Relaxed structures: CuAuZnGeS4

In CuAuZnGeS4, every S atom was replaced by Se or Te. Each began in the structure of CuAuZnGeS4, and the atoms and the lattice relaxed within its symmetry.

CuAuZnGeS4 (I-4), relaxed in r2SCAN+D3(BJ)-ATM+SOC (our DFT code):
{"group": "I-4", "cell": {"a": 5.378, "c": 10.797}, "sites": [["Au", "2a", 0, 0, 0], ["Cu", "2d", 0, 0.5, 0.75], ["Ge", "2c", 0, 0.5, 0.25], ["S", "8g", 0.2351, 0.7572, 0.366], ["Zn", "2b", 0, 0, 0.5]]}

CuAuZnGeS4 (I-4), relaxed in r2SCAN0 (VASP):
{"group": "I-4", "cell": {"a": 5.417, "c": 10.749}, "sites": [["Au", "2a", 0, 0, 0], ["Cu", "2d", 0, 0.5, 0.75], ["Ge", "2c", 0, 0.5, 0.25], ["S", "8g", 0.2294, 0.7526, 0.3655], ["Zn", "2b", 0, 0, 0.5]]}

CuAuZnGeSe4 (I-4), relaxed in PBEsol (our DFT code):
{"group": "I-4", "cell": {"a": 5.649, "c": 11.384}, "sites": [["Au", "2a", 0, 0, 0], ["Cu", "2d", 0, 0.5, 0.75], ["Ge", "2c", 0, 0.5, 0.25], ["Se", "8g", 0.2393, 0.2444, 0.6312], ["Zn", "2b", 0, 0, 0.5]]}

CuAuZnGeSe4 (I-4), relaxed in r2SCAN0 (VASP):
{"group": "I-4", "cell": {"a": 5.696, "c": 11.284}, "sites": [["Au", "2a", 0, 0, 0], ["Cu", "2d", 0, 0.5, 0.75], ["Ge", "2c", 0, 0.5, 0.25], ["Se", "8g", 0.2347, 0.7538, 0.3675], ["Zn", "2b", 0, 0, 0.5]]}

CuAuZnGeSe4 (I-4), relaxed in HSE06 (our DFT code):
{"group": "I-4", "cell": {"a": 5.734, "c": 11.39}, "sites": [["Au", "2a", 0, 0, 0], ["Cu", "2d", 0, 0.5, 0.75], ["Ge", "2c", 0, 0.5, 0.25], ["Se", "8g", 0.2361, 0.7538, 0.3678], ["Zn", "2b", 0, 0, 0.5]]}

CuAuZnGeTe4 (I-4), relaxed in PBEsol (our DFT code):
{"group": "I-4", "cell": {"a": 6.058, "c": 12.181}, "sites": [["Au", "2a", 0, 0, 0], ["Cu", "2d", 0, 0.5, 0.75], ["Ge", "2c", 0, 0.5, 0.25], ["Te", "8g", 0.238, 0.2532, 0.6281], ["Zn", "2b", 0, 0, 0.5]]}

CuAuZnGeTe4 (I-4), relaxed in r2SCAN+D3(BJ)-ATM+SOC (our DFT code):
{"group": "I-4", "cell": {"a": 6.075, "c": 12.204}, "sites": [["Au", "2a", 0, 0, 0], ["Cu", "2d", 0, 0.5, 0.75], ["Ge", "2c", 0, 0.5, 0.25], ["Te", "8g", 0.2397, 0.2514, 0.6282], ["Zn", "2b", 0, 0, 0.5]]}

CuAuZnGeTe4 (I-4), relaxed in HSE06 (our DFT code):
{"group": "I-4", "cell": {"a": 6.133, "c": 12.244}, "sites": [["Au", "2a", 0, 0, 0], ["Cu", "2d", 0, 0.5, 0.75], ["Ge", "2c", 0, 0.5, 0.25], ["Te", "8g", 0.2448, 0.2465, 0.629], ["Zn", "2b", 0, 0, 0.5]]}

CuAuZnGeSe4 (I-4), held on the lattice of CuAuZnGeS4, relaxed in r2SCAN (our DFT code):
{"group": "I-4", "cell": {"a": 5.405, "c": 10.846}, "sites": [["Au", "2a", 0, 0, 0], ["Cu", "2d", 0, 0.5, 0.75], ["Ge", "2c", 0, 0.5, 0.25], ["Se", "8g", 0.2365, 0.2404, 0.6322], ["Zn", "2b", 0, 0, 0.5]]}

CuAuZnGeSe4 (I-4), held on the lattice of CuAuZnGeS4, relaxed in PBEsol (our DFT code):
{"group": "I-4", "cell": {"a": 5.358, "c": 10.81}, "sites": [["Au", "2a", 0, 0, 0], ["Cu", "2d", 0, 0.5, 0.75], ["Ge", "2c", 0, 0.5, 0.25], ["Se", "8g", 0.2348, 0.243, 0.6316], ["Zn", "2b", 0, 0, 0.5]]}

CuAuZnGeSe4 (I-4), held on the lattice of CuAuZnGeS4, relaxed in HSE06 (our DFT code):
{"group": "I-4", "cell": {"a": 5.451, "c": 10.832}, "sites": [["Au", "2a", 0, 0, 0], ["Cu", "2d", 0, 0.5, 0.75], ["Ge", "2c", 0, 0.5, 0.25], ["Se", "8g", 0.2388, 0.7601, 0.3677], ["Zn", "2b", 0, 0, 0.5]]}
